Relaxed structures from a DFT study of a Si dangling bond (backed by two Si and one O) near the interface of HfO2/SiO2 on Si(001)

They can include metastable forms and reference structures, such as a clean host or a free molecule. Learned potentials proposed many of the starting structures, and made any amorphous part.

A periodic cell (H3Hf33O130Si122, charge -1), relaxed in HSE06:
288
Lattice="10.8885 0 0 0 10.8885 0 1.0762 -0.3654 37.9438" pbc="T T T"
O 2.856 2.719 0.143
O 8.317 8.109 0.197
Si 4.032 3.843 0.293
Si 9.461 9.26 0.267
Si 1.597 1.723 0.425
Si 2.002 7.05 0.376
Si 4.098 9.386 0.429
Si 7.198 6.972 0.5
Si 7.505 1.793 0.583
Si 9.172 3.567 0.623
Si 0.24 8.143 1.545
Si 2.824 0.048 1.625
Si 8.481 0.01 1.716
Si 5.669 2.775 1.662
Si 3.024 5.458 1.715
Si 5.63 8.192 1.746
Si 8.301 5.383 1.799
Si 0.101 2.756 1.854
Si 4.267 1.375 2.983
Si 9.779 6.791 2.995
Si 1.524 9.527 3.003
Si 7.031 9.568 3.049
Si 1.558 4.154 3.067
Si 4.339 6.797 3.127
Si 9.781 1.288 3.193
Si 6.922 4.102 3.161
Si 5.626 0.023 4.383
Si 2.924 2.738 4.376
Si 8.347 2.703 4.435
Si 0.208 5.485 4.432
Si 2.909 8.184 4.383
Si 8.401 8.163 4.367
Si 5.64 5.464 4.535
Si 0.253 10.833 4.495
Si 1.603 1.371 5.787
Si 6.977 1.362 5.777
Si 4.246 4.079 5.801
Si 9.729 4.09 5.77
Si 1.56 6.841 5.773
Si 7.055 6.835 5.803
Si 4.281 9.539 5.76
Si 9.73 9.494 5.794
Si 8.358 -0.003 7.107
Si 0.211 2.729 7.128
Si 5.634 2.728 7.133
Si 2.9 5.471 7.126
Si 5.658 8.19 7.133
Si 2.949 0.016 7.155
Si 8.391 5.449 7.16
Si 11.09 8.154 7.157
Si 4.311 1.379 8.519
Si 9.712 1.362 8.468
Si 1.558 4.116 8.489
Si 6.994 4.083 8.492
Si 4.283 6.808 8.478
Si 9.742 6.807 8.537
Si 1.565 9.524 8.489
Si 7.026 9.546 8.497
Si 11.052 -0.024 9.815
Si 8.351 2.714 9.844
Si 2.952 2.784 9.833
Si 5.634 5.446 9.845
Si 2.943 8.176 9.846
Si 5.693 0.025 9.859
Si 11.098 5.444 9.884
Si 8.363 8.18 9.874
Si 1.551 1.379 11.059
Si 9.685 4.088 11.194
Si 1.583 6.823 11.219
Si 6.975 6.812 11.202
Si 4.35 9.532 11.183
Si 7.029 1.363 11.274
Si 4.307 4.112 11.271
Si 9.708 9.539 11.264
Si 2.962 0.085 12.378
Si 11.083 2.677 12.427
Si 5.681 2.735 12.64
Si 2.942 5.499 12.609
Si 8.35 5.491 12.553
Si 5.677 8.18 12.613
Si 11.088 8.159 12.577
Si 8.333 -0.026 12.686
Si 1.447 4.115 13.746
Si 1.663 9.601 13.719
Si 4.266 1.325 13.9
Si 9.791 1.351 13.909
Si 9.79 6.741 13.936
Si 7.036 4.132 13.991
Si 4.248 6.914 14.027
Si 7.011 9.475 14.127
Si 2.599 2.553 15.012
Si 0.565 0.196 15.128
Si 8.767 3.022 15.176
Si 3.284 8.778 15.186
Si 5.095 10.404 15.192
Si 11.057 5.305 15.312
Si 5.869 5.768 15.274
Si 8.274 7.823 15.408
O 1.576 1.397 15.568
O 9.847 4.118 15.701
O 7.06 6.78 15.732
O 3.064 3.312 16.381
O 8.164 2.223 16.483
O 11.214 10.265 16.539
H 5.367 -0.058 16.596
O 5.154 5.385 16.694
O 2.517 8.685 16.67
O 8.914 8.087 16.923
Si 1.294 9.372 17.498
Si 2.592 3.39 17.915
O 6.475 3.534 17.945
Si 7.872 2.719 17.984
O 10.02 5.925 18.038
O 1.073 3.973 18.085
Si 5.316 4.644 18.1
Si 9.8 7.52 18.158
O 11.232 8.267 18.203
O 9.226 3.471 18.505
O 2.676 1.913 18.555
O 3.826 4.216 18.605
Si 10.506 4.494 18.623
O 1.96 10.268 18.681
O 7.494 1.484 18.938
O 5.927 5.579 19.285
Si 2.061 0.773 19.489
O 9.031 7.786 19.61
O 11.447 1.28 19.878
O 6.668 10.084 19.971
Si 7.538 0.554 20.235
O 10.723 4.716 20.21
O 9.125 0.256 20.471
O 2.921 0.609 20.849
Si 6.364 5.193 20.791
Si 10.396 1.04 21.046
O 7.806 4.55 21.099
Si 9.194 7.996 21.204
Hf 5.993 8.798 21.274
O 5.263 4.17 21.436
O 6.35 6.662 21.503
O 7.06 1.225 21.62
O 10.335 8.959 21.645
O 3.239 5.781 21.673
Hf 9.709 4.474 21.799
O 10.031 2.418 21.9
O 4.149 8.249 21.901
O 7.838 8.552 22.024
O 9.312 6.581 22.055
O 2.831 3.173 22.172
Si 3.873 4.388 22.19
O 1.552 7.727 22.154
O 11.066 0.297 22.327
Si 3.009 7.208 22.375
O 5.426 10.259 22.566
Hf 3.115 1.056 22.75
O 11.264 4.819 23.149
Hf 0.695 9.257 23.13
Hf 7.569 6.635 23.305
O 2.597 9.982 23.281
Hf 6.57 0.862 23.503
O 4.874 1.94 23.559
O 1.58 1.84 23.727
O 3.832 4.614 23.848
O 6.459 5.016 23.83
Hf 10.431 1.564 23.935
O 8.843 4.881 23.949
O 8.398 1.997 24
O 3.338 7.223 24.048
O 5.874 7.612 24.05
Hf 4.445 9.204 24.113
Hf 1.833 3.849 24.172
Hf 10.414 6.05 24.718
O 11.453 7.848 24.663
O 10.632 10.633 24.729
O 8.712 7.45 24.773
O 6.214 10.169 24.885
Hf 7.493 3.621 25.012
Hf 5.034 5.93 24.99
O 3.707 0.345 25.079
O 10.993 3.077 25.258
O 6.561 1.692 25.515
O 1.363 5.501 25.453
Hf 4.525 2.199 25.693
O 2.704 3.025 25.892
O 5.577 4.02 25.939
Hf 2.149 7.331 26.006
O 3.701 8.787 26.02
O 6.687 6.285 26.335
O 3.744 6.038 26.509
O 8.605 9.78 26.514
O 9.776 6.013 26.599
Hf 6.824 -0.226 26.74
Hf 8.294 7.591 26.77
Hf 10.524 10.443 26.782
O 1.453 0.787 26.86
O 7.977 3.766 26.911
O 1.276 9.136 26.872
Hf 3.018 10.484 26.907
O 9.924 1.469 27.047
Hf 0.931 2.725 27.153
O 4.685 0.922 27.349
O 6.496 8.848 27.559
Hf 6.502 4.931 27.896
O 9.969 7.946 28.014
O 1.934 6.915 28.064
O 7.252 1.155 28.175
O 10.379 3.928 28.199
O 2.231 3.8 28.319
Hf 8.865 2.512 28.378
O 4.899 3.703 28.481
Hf 3.372 5.483 28.492
O 8.019 6.184 28.545
Hf 9.951 5.873 28.737
O 5.209 6.418 28.846
O 2.77 9.727 28.875
O 10.616 10.34 28.865
Hf 0.826 8.523 28.972
Hf 5.586 1.893 29.198
O 0.914 1.882 29.362
O 7.29 3.476 29.41
Hf 5.761 8.355 29.387
O 5.397 10.506 29.654
O 3.72 1.523 29.898
O 11.057 6.948 30.106
Hf 2.349 2.987 30.201
O 9.259 1.879 30.265
O 2.885 5.12 30.376
O 7.369 8.233 30.374
Hf 3.6 10.383 30.526
Hf 10.885 0.496 30.579
O 9.538 4.651 30.763
O 4.413 8.502 30.898
O 0.898 9.368 30.88
O 5.848 2.5 31.245
Hf 7.922 3.25 31.398
O 1.936 0.854 31.605
O 1.061 3.695 31.668
Si 7.711 8.418 31.939
Si 10.581 4.501 31.976
O 3.509 3.4 32.059
O 7.069 4.929 32.091
Hf 11.159 7.873 32.139
O 9.171 7.855 32.187
O 9.877 0.106 32.275
O 2.399 7.223 32.256
O 7.467 9.961 32.327
Si 4.824 2.604 32.513
Hf 2.515 5.197 32.46
O 7.816 1.716 32.63
O 11.242 5.822 32.612
O 3.204 9.848 32.7
O 6.511 7.598 32.757
Si 8.412 0.258 32.93
O 4.239 1.125 32.873
O 4.734 5.965 32.948
Si 2.732 0.481 32.995
Hf 4.056 7.964 32.961
O 9.781 3.599 33.092
Si 6.381 5.949 33.1
O 5.423 3.306 33.853
O 11.176 8.717 33.931
O 1.913 0.786 34.313
O 2.444 5.222 34.417
O 7.187 5.848 34.512
O 8.266 0.077 34.55
Si 9.989 3.441 34.752
O 3.418 7.633 34.814
O 11.512 2.885 35.094
O 9.258 7.459 35.246
O 3.484 2.523 35.333
O 8.795 2.507 35.262
O 9.626 4.91 35.301
Si 5.107 2.786 35.384
Si 2.447 6.47 35.442
Si 10.749 8.139 35.368
O 6.202 1.569 35.514
Si 1.954 1.947 35.458
Si 8.479 6.062 35.488
Si 7.814 1.246 35.569
O 11.828 6.991 35.719
O 5.432 3.785 36.627
O 10.799 9.213 36.61
O 1.869 1.249 36.912
O 2.868 5.906 36.903
O 7.851 6.004 36.979
O 8.15 0.794 37.069
H 10.715 3.61 37.227
H 5.816 9.595 37.16
O 4.09 7.892 37.893

A periodic cell (H7Hf66O260Si244, charge +1), relaxed in HSE06:
577
Lattice="10.8885 10.8885 0 -10.8885 10.8885 0 1.0762 -0.3654 37.9438" pbc="T T T"
O -2.565 8.109 0.219
O -8.031 13.609 0.163
O 2.857 13.611 0.166
O -2.564 18.997 0.22
Si -1.421 9.261 0.262
Si -6.854 14.732 0.287
Si 4.035 14.733 0.289
Si -1.421 20.148 0.263
Si 1.597 1.723 0.419
Si 2.009 7.048 0.369
Si -6.778 9.386 0.427
Si 4.108 9.387 0.429
Si 1.597 12.613 0.421
Si 2.01 17.936 0.369
Si -3.683 6.968 0.496
Si -3.683 17.856 0.498
Si -1.708 3.569 0.619
Si -3.379 12.679 0.576
Si 7.509 12.68 0.576
Si -1.709 14.458 0.621
Si 0.247 8.142 1.544
Si 0.248 19.03 1.545
Si -8.058 10.938 1.622
Si 2.83 10.939 1.623
Si 3.028 5.455 1.714
Si -5.25 8.188 1.746
Si 5.637 8.188 1.747
Si -2.404 10.899 1.713
Si 8.485 10.899 1.713
Si -5.215 13.663 1.66
Si 5.675 13.664 1.661
Si 3.028 16.345 1.716
Si -2.577 5.381 1.802
Si -2.577 16.269 1.804
Si 0.103 2.757 1.854
Si 0.103 13.647 1.858
Si -1.099 6.79 2.992
Si -9.359 9.53 2.995
Si 1.528 9.529 2.995
Si -3.853 9.568 3.044
Si 7.036 9.568 3.045
Si -6.616 12.263 2.977
Si 4.273 12.263 2.978
Si -1.098 17.679 2.994
Si 1.561 4.154 3.063
Si -6.547 6.798 3.123
Si 4.341 6.795 3.122
Si 1.561 15.045 3.067
Si -1.103 1.287 3.189
Si -3.963 4.103 3.157
Si -1.106 12.175 3.19
Si -3.966 14.991 3.156
Si -2.539 2.703 4.431
Si 0.214 5.484 4.434
Si -7.976 8.188 4.381
Si -2.483 8.16 4.364
Si 2.911 8.186 4.379
Si -5.259 10.912 4.38
Si 5.631 10.912 4.38
Si -7.96 13.625 4.372
Si -2.542 13.59 4.431
Si 2.928 13.625 4.374
Si 0.214 16.376 4.44
Si -2.482 19.049 4.366
Si -5.246 5.464 4.531
Si -10.632 10.831 4.49
Si 0.256 10.83 4.49
Si -5.248 16.351 4.531
Si -1.156 4.087 5.764
Si 4.249 4.077 5.797
Si -3.832 6.833 5.796
Si 1.566 6.841 5.772
Si -6.604 9.541 5.755
Si -1.154 9.493 5.789
Si 4.283 9.539 5.752
Si -3.91 12.248 5.776
Si 6.982 12.249 5.774
Si -9.283 12.256 5.779
Si 1.603 12.256 5.779
Si -1.16 14.975 5.763
Si 4.251 14.968 5.797
Si -3.833 17.719 5.795
Si 1.57 17.735 5.779
Si -1.152 20.382 5.789
Si 0.212 2.723 7.121
Si 2.907 5.47 7.128
Si -5.228 8.188 7.129
Si 5.659 8.186 7.126
Si -2.527 10.881 7.107
Si 2.949 10.903 7.148
Si 8.362 10.881 7.105
Si -5.255 13.615 7.134
Si 0.208 13.613 7.12
Si 5.636 13.615 7.132
Si 2.911 16.358 7.131
Si -2.497 5.444 7.154
Si 0.206 8.154 7.157
Si -7.938 10.905 7.153
Si -2.499 16.331 7.154
Si 0.206 19.049 7.163
Si -1.173 1.359 8.464
Si -3.889 4.081 8.489
Si 1.557 4.11 8.479
Si -6.591 6.809 8.485
Si -1.148 6.803 8.526
Si 4.292 6.806 8.48
Si -9.317 9.534 8.496
Si -3.865 9.544 8.495
Si 1.567 9.528 8.488
Si 7.024 9.541 8.488
Si -1.178 12.249 8.465
Si -6.578 12.265 8.518
Si 4.309 12.265 8.51
Si -3.893 14.967 8.49
Si 1.552 15.002 8.475
Si -1.147 17.688 8.522
Si 2.949 2.786 9.831
Si -7.94 8.176 9.849
Si 2.953 8.184 9.844
Si 0.167 10.871 9.817
Si 11.051 10.874 9.829
Si -2.544 13.594 9.847
Si 8.342 13.587 9.844
Si 2.942 13.67 9.816
Si -5.238 5.44 9.858
Si 0.207 5.438 9.874
Si 5.646 5.446 9.853
Si -2.521 8.175 9.87
Si 8.362 8.166 9.858
Si -5.197 10.911 9.863
Si 5.687 10.907 9.851
Si 0.204 16.326 9.874
Si 1.566 1.384 11.078
Si 1.556 12.27 11.061
Si -1.205 4.077 11.184
Si -3.9 6.822 11.218
Si 1.583 6.819 11.197
Si 6.987 6.813 11.21
Si -6.535 9.528 11.184
Si 4.353 9.534 11.188
Si 9.703 9.521 11.242
Si -1.208 14.971 11.187
Si 4.297 14.993 11.248
Si 1.579 17.706 11.205
Si 4.315 4.103 11.263
Si -1.191 9.544 11.251
Si -3.867 12.246 11.281
Si 7.017 12.239 11.27
Si 0.148 2.648 12.447
Si -7.925 10.96 12.395
Si 2.965 10.977 12.384
Si 0.17 13.543 12.422
Si -2.565 5.428 12.577
Si 2.982 5.547 12.591
Si -5.215 8.179 12.63
Si 0.242 8.194 12.55
Si 5.683 8.182 12.619
Si 5.644 13.606 12.62
Si -2.555 16.348 12.564
Si 2.954 16.401 12.593
Si 0.211 19.053 12.566
Si 8.314 10.819 12.661
Si -2.558 10.854 12.694
Si -5.212 13.622 12.655
Si 1.608 4.026 13.708
Si -9.229 9.594 13.733
Si 1.672 9.618 13.738
Si 1.523 14.932 13.698
Si -1.199 6.913 13.913
Si -6.606 12.186 13.909
Si -1.104 12.216 13.918
Si 4.266 12.202 13.918
Si 9.764 12.158 13.905
Si -1.164 17.7 13.92
Si -6.651 6.923 14.035
Si 4.261 6.936 14.047
Si -3.879 15.014 14.022
Si 6.949 14.993 14.008
Si -3.902 9.491 14.144
Si 7.002 9.472 14.144
Si -0.176 5.032 14.719
Si 2.639 2.468 15.088
Si -2.283 2.859 15.131
Si 2.616 13.416 15.061
Si 0.04 16.068 15.059
Si 0.549 0.161 15.158
Si -7.621 8.771 15.215
Si 3.282 8.788 15.209
Si -5.805 10.398 15.237
Si 5.101 10.409 15.218
Si 0.557 11.083 15.154
Si -2.169 13.854 15.182
Si -5.065 5.769 15.312
Si 5.853 5.769 15.312
O -1.141 4.028 15.523
Si 8.244 7.842 15.462
Si -2.697 7.871 15.49
O 1.533 1.391 15.592
O 1.559 12.29 15.589
O -1.054 14.971 15.652
O -3.831 6.745 15.754
O 7.062 6.765 15.761
H 0.826 16.693 16.143
O 3.073 3.298 16.402
O 3.04 14.225 16.4
O 8.13 13.026 16.504
O -2.721 13.08 16.507
O 0.32 10.258 16.55
H -5.52 10.836 16.632
H 5.378 10.836 16.618
O 0.312 21.126 16.557
O 5.107 5.417 16.713
O 2.497 8.668 16.673
O 5.095 16.314 16.72
O 2.489 19.541 16.681
O -1.987 8.11 16.946
O -1.972 18.991 16.941
Si 1.299 9.387 17.527
Si 1.288 20.25 17.538
O 6.456 14.442 17.837
Si 2.589 3.389 17.947
O -0.773 5.94 17.865
Si 2.574 14.283 17.95
O -4.419 14.451 17.87
O 1.071 4.009 18.008
Si -3.037 13.617 18.003
Si 7.84 13.621 17.986
O -0.858 16.816 17.983
Si 5.312 4.659 18.119
O 1.057 14.887 18.069
Si 5.3 15.539 18.116
Si -1.075 7.512 18.167
O 0.346 8.27 18.198
Si -1.101 18.403 18.193
O 0.339 19.139 18.22
O -1.677 3.529 18.379
O -1.675 14.379 18.477
O 3.82 4.222 18.616
Si -0.385 4.522 18.584
O -8.238 12.804 18.57
O 2.658 12.804 18.561
O 3.816 15.106 18.622
Si -0.398 15.398 18.643
O -8.917 10.275 18.679
O 1.978 10.281 18.683
O -3.455 12.413 18.968
O 7.46 12.447 18.995
O -4.936 5.554 19.285
O 5.941 5.576 19.29
Si -8.831 11.657 19.526
Si 2.065 11.666 19.526
O -1.842 7.701 19.603
O -1.876 18.652 19.619
O 0.551 1.268 19.883
O 0.56 12.163 19.892
O -4.23 10.087 19.968
O 6.652 10.108 19.97
O -0.21 4.756 20.155
Si -3.367 11.447 20.249
O -0.185 15.637 20.211
Si 7.524 11.459 20.261
O -1.77 11.167 20.419
O 9.117 11.16 20.436
Si -4.508 5.193 20.809
Si -4.511 16.094 20.809
O -7.964 11.492 20.866
O 2.933 11.498 20.867
Si -0.51 1.04 21.055
O -3.066 4.54 21.08
Si -0.512 11.933 21.052
O -3.072 15.437 21.082
Si -1.677 7.985 21.202
Si -1.695 18.892 21.219
Hf -4.894 8.813 21.304
Hf 5.991 8.823 21.299
O -5.616 15.069 21.437
O 5.272 15.062 21.439
O -4.515 6.669 21.493
O 6.372 6.681 21.499
O -0.516 8.951 21.57
O -3.817 12.102 21.642
O -0.528 19.845 21.6
O 3.246 5.78 21.668
O 7.072 12.113 21.652
O 3.246 16.666 21.669
Hf -1.169 4.481 21.81
Hf -1.183 15.368 21.83
O -0.858 2.433 21.882
O -6.741 8.245 21.858
O 4.149 8.249 21.87
O -0.864 13.318 21.89
O -3.024 8.562 22.009
O 7.849 8.582 22.031
O -1.563 6.582 22.06
O 1.556 7.721 22.146
O -1.582 17.48 22.063
O 1.556 18.612 22.148
O 2.851 3.168 22.173
Si 3.883 4.391 22.199
O 2.85 14.056 22.179
Si 3.882 15.278 22.201
O 0.137 0.292 22.336
O 0.122 11.175 22.335
Si 3.016 7.21 22.369
Si 3.017 18.098 22.367
O -5.476 10.275 22.581
O 5.405 10.281 22.582
Hf -7.753 11.944 22.784
Hf 3.137 11.944 22.787
O 0.389 4.818 23.133
Hf 0.691 9.25 23.118
O 0.383 15.711 23.148
Hf 0.696 20.138 23.127
Hf -3.31 6.65 23.317
O -8.297 9.977 23.278
O 2.583 9.977 23.278
Hf -3.316 17.546 23.327
Hf -4.313 11.754 23.534
Hf 6.575 11.752 23.54
O -5.999 12.845 23.577
O 4.891 12.848 23.582
O 1.578 1.837 23.715
O 1.573 12.723 23.712
O -4.419 5.031 23.823
O -4.423 15.921 23.825
O 3.835 4.625 23.85
O -2.034 4.878 23.928
O 3.835 15.514 23.853
O -2.039 15.773 23.942
Hf -0.457 1.56 23.954
O 3.347 7.235 24.04
O -5.007 7.631 24.029
O 5.875 7.631 24.043
Hf -0.461 12.447 23.953
O -2.489 12.894 24.003
O 8.404 12.889 24.005
O 3.351 18.125 24.038
Hf -6.449 9.215 24.131
Hf 4.436 9.214 24.13
Hf 1.84 3.847 24.176
Hf 1.837 14.735 24.177
Hf -0.469 6.047 24.722
O 0.566 7.845 24.651
O -0.254 10.628 24.734
O 10.639 10.631 24.736
Hf -0.469 16.939 24.732
O 0.57 18.734 24.657
O -2.165 7.453 24.775
O -2.165 18.346 24.783
O -4.674 10.173 24.899
O 6.212 10.171 24.901
Hf 5.038 5.939 24.993
Hf -3.396 14.517 25.018
Hf 7.497 14.515 25.014
Hf 5.041 16.829 24.988
O -7.182 11.238 25.063
O 3.705 11.239 25.061
O 0.113 3.084 25.256
O 0.112 13.97 25.259
O 1.371 5.502 25.445
O -4.317 12.585 25.532
O 6.573 12.584 25.533
O 1.372 16.39 25.453
Hf -6.355 13.095 25.713
Hf 4.535 13.098 25.714
O 2.709 3.023 25.889
O 2.709 13.909 25.889
O -5.31 14.915 25.929
O 5.582 14.916 25.927
Hf 2.148 7.334 26.008
O -7.183 8.791 26.026
O 3.701 8.791 26.025
Hf 2.153 18.221 26.01
O -4.195 6.287 26.326
O 6.694 6.285 26.33
O 3.746 6.045 26.506
O -2.284 9.781 26.518
O 8.605 9.783 26.522
O 3.752 16.933 26.505
O -1.104 6.012 26.598
O -1.105 16.9 26.607
Hf -2.59 7.595 26.779
Hf 8.298 7.596 26.785
Hf -0.366 10.444 26.789
Hf 10.524 10.444 26.791
Hf -4.067 10.657 26.761
Hf 6.822 10.657 26.763
O 1.455 0.789 26.858
O -2.906 3.77 26.909
O 1.275 9.136 26.87
Hf -7.873 10.486 26.913
Hf 3.014 10.487 26.911
O 1.453 11.677 26.858
O -2.909 14.658 26.912
O 1.277 20.024 26.872
O -0.961 1.473 27.043
O -0.964 12.361 27.044
Hf 0.933 2.726 27.161
Hf 0.932 13.614 27.162
O -6.201 11.799 27.347
O 4.688 11.797 27.346
O -4.384 8.836 27.565
O 6.506 8.835 27.566
Hf -4.381 4.933 27.896
Hf -4.382 15.822 27.901
O -0.917 7.946 28.016
O -0.917 18.835 28.022
O 1.932 6.912 28.062
O 1.939 17.803 28.064
O -0.506 3.929 28.201
O -3.632 12.042 28.186
O 7.257 12.042 28.186
O -0.507 14.817 28.204
O 2.239 3.798 28.319
O 2.239 14.686 28.319
Hf -2.02 13.401 28.383
Hf 8.869 13.402 28.382
Hf 3.372 5.483 28.491
O -2.865 6.189 28.541
O -5.982 14.58 28.466
O 4.907 14.578 28.461
Hf 3.374 16.37 28.491
O -2.867 17.078 28.547
Hf -0.933 5.873 28.743
Hf -0.935 16.76 28.749
O -5.674 6.409 28.845
O 5.212 6.411 28.846
O -8.119 9.73 28.873
O 2.769 9.729 28.871
O -0.271 10.341 28.869
O 10.62 10.341 28.869
Hf 0.828 8.525 28.974
Hf 0.83 19.412 28.976
Hf -5.297 12.783 29.206
Hf 5.592 12.783 29.205
O 0.918 1.883 29.36
Hf -5.122 8.347 29.394
Hf 5.766 8.348 29.395
O 0.918 12.77 29.36
O -3.594 14.369 29.412
O 7.295 14.37 29.41
O -5.489 10.498 29.648
O 5.398 10.497 29.648
O -7.162 12.41 29.901
O 3.726 12.41 29.9
O 0.172 6.952 30.11
O 0.175 17.838 30.111
Hf 2.353 2.985 30.204
Hf 2.352 13.873 30.204
O -1.625 12.771 30.269
O 9.264 12.771 30.268
O 2.889 5.119 30.375
O -3.513 8.228 30.381
O 7.374 8.229 30.382
O 2.894 16.006 30.375
Hf -7.284 10.38 30.524
Hf 3.602 10.379 30.524
Hf 0.001 11.386 30.583
Hf 10.89 11.387 30.583
O -1.346 4.655 30.764
O -1.347 15.545 30.765
O -6.475 8.497 30.899
O 4.412 8.498 30.9
O 0.906 9.371 30.881
O 0.904 20.259 30.882
O -5.034 13.389 31.248
O 5.854 13.391 31.247
Hf -2.962 14.14 31.402
Hf 7.927 14.141 31.4
O 1.94 0.859 31.606
O 1.94 11.749 31.607
O 1.066 3.698 31.668
O 1.066 14.588 31.667
Si -3.173 8.42 31.945
Si 7.716 8.42 31.947
Si -0.303 4.505 31.976
Si -0.303 15.394 31.977
O 3.514 3.402 32.06
O -3.815 4.931 32.097
Hf 0.274 7.875 32.138
O 3.513 14.289 32.062
O -3.815 15.819 32.098
Hf 0.274 18.763 32.14
O -1.713 7.859 32.198
O -1.713 18.747 32.198
O 2.403 7.225 32.26
O -3.42 9.964 32.329
O 7.469 9.964 32.33
O -1.007 10.995 32.278
O 9.881 10.996 32.278
O 2.403 18.114 32.26
Hf 2.52 5.2 32.459
Si -6.061 13.495 32.514
Si 4.828 13.494 32.514
Hf 2.521 16.089 32.459
O 0.358 5.825 32.614
O -3.067 12.608 32.639
O 7.821 12.609 32.638
O 0.358 16.713 32.617
O -7.678 9.852 32.7
O 3.209 9.852 32.7
O -4.375 7.6 32.764
O 6.514 7.6 32.766
Si -2.473 11.148 32.931
Si 8.415 11.149 32.93
O -6.644 12.019 32.883
O 4.245 12.018 32.883
O 4.736 5.966 32.953
Hf -6.828 7.967 32.962
Hf 4.06 7.967 32.963
Si -8.151 11.372 32.994
Si 2.738 11.372 32.995
O 4.736 16.854 32.953
O -1.102 3.601 33.094
Si -4.505 5.952 33.103
Si 6.384 5.951 33.104
O -1.102 14.49 33.095
O 0.297 8.715 33.936
O -5.462 14.199 33.856
O 5.426 14.198 33.857
O 0.296 19.604 33.937
O 1.919 0.788 34.315
O 1.919 11.677 34.316
O 2.443 5.221 34.42
O 2.444 16.11 34.42
O -3.699 5.849 34.518
O -3.699 16.738 34.519
O -2.618 10.965 34.554
O 8.27 10.966 34.553
Si -0.896 3.442 34.749
O 3.421 7.636 34.821
Si -0.896 14.33 34.751
O 3.421 18.524 34.82
O 0.626 2.886 35.104
O 0.626 13.775 35.105
O 3.488 2.525 35.347
O -1.257 4.91 35.308
O -1.625 7.46 35.259
O -2.085 13.396 35.274
O 3.488 13.413 35.349
O 8.803 13.397 35.274
O -1.258 15.798 35.309
O -1.625 18.349 35.261
Si 2.45 6.471 35.438
Si -0.132 8.138 35.367
Si -5.777 13.676 35.38
Si 5.111 13.676 35.382
Si 2.45 17.359 35.438
Si -0.133 19.025 35.368
Si 1.957 1.949 35.455
Si -2.404 6.061 35.485
O -4.682 12.461 35.522
O 6.207 12.462 35.524
Si 1.957 12.838 35.456
Si -2.405 16.949 35.486
Si -3.07 12.136 35.566
Si 7.818 12.137 35.566
O 0.945 6.994 35.737
O 0.945 17.882 35.736
O -0.087 9.215 36.615
O -5.455 14.674 36.632
O 5.433 14.675 36.633
O -0.087 20.102 36.616
O 1.871 1.25 36.915
O 2.874 5.905 36.904
O 1.871 12.14 36.917
O 2.874 16.793 36.905
O -3.029 6 36.983
O -3.029 16.889 36.985
O -2.741 11.681 37.071
O 8.148 11.682 37.072
H -0.151 3.631 37.235
H -5.055 9.594 37.162
H 5.832 9.595 37.164
H -0.151 14.52 37.237
O -6.786 7.89 37.904
O 4.098 7.893 37.905
